Tetragonal Ti8Co3Ag from first principles

The starting structure is a guess, made by putting other elements into another crystal's structure, and relaxing or resizing it with learned potentials.

We optimised the atoms and lattice with plane-wave r2SCAN in our DFT code, keeping the symmetry. We then ran the hybrid HSE06 (our DFT code) on the result. For comparison we relaxed it with PBEsol (VASP) and the machine-learned potential PET-OMat-S.

Computing times, on virtual CPUs of a shared AMD EPYC server
Method | k-points | One run
r2SCAN (our DFT code) | 12×12×2 | 89 s on 2 CPUs
r2SCAN (VASP) | 12×12×2 | not given
PBEsol (VASP) | 12×12×2 | not given
MS-PBEl (VASP) | 12×12×2 | not given
r2SCAN (our DFT code, second run) | 12×12×2 | 80 s on 2 CPUs
HSE06 (our DFT code) | 11×11×2 | 57 s on 16 CPUs
PET-OMat-S | n/a | under 1 s on 1 CPU
One run is the wall time to compute the 12-atom cell from scratch, at fixed geometry with those k-points, plus any analysis of its bands, orbitals and charges, which differs between methods.

r2SCAN tends to overstate a metal's moments. HSE06 tends to make a metal's bands too wide and its moments too large, so a GGA is often nearer to measurement. The density of states is a broadened average over interpolated bands, and can be 20% or more from the value at the Fermi level itself. Bulk Ti8Co3Ag was computed with parallel spins. At its relaxed geometry under PBEsol, one antiparallel start ends within 15 meV per magnetic atom, so the true order is left open. That test may not hold for r2SCAN, which finds much larger moments.

The crystal is tetragonal, P4/mmm (No. 123), with a = 2.987 Å, c = 20.309 Å. Its sites are Ti 2g (0, 0, 0.1638), 2g (0, 0, 0.3112), 2h (1/2, 1/2, 0.0735), 2h (1/2, 1/2, 0.4018); Co 1a (0, 0, 0), 2h (1/2, 1/2, 0.2375); Ag 1b (0, 0, 1/2).

Property | r2SCAN | HSE06 | PBEsol | PET-OMat-S
Formation energy (eV/atom) | −0.225 | n/a | −0.255 | −0.243
Spin moment per atom (μB) | 0.14 | 0.13 | 0.06 | n/a
Volume per atom (Å³) | 15.10 | n/a | 14.45 | 15.07
Bulk modulus (GPa) | n/a | n/a | n/a | 130
Density of states within 0.4 eV of E_F (states/eV per atom) | 0.74 | 0.52 | 0.88 | n/a

It has no band gap in r2SCAN, and the states at the Fermi level are mainly Ti d. It has none in HSE06 either.

At 0 K, PET-OMat-S finds no imaginary vibration in a supercell of 48 atoms.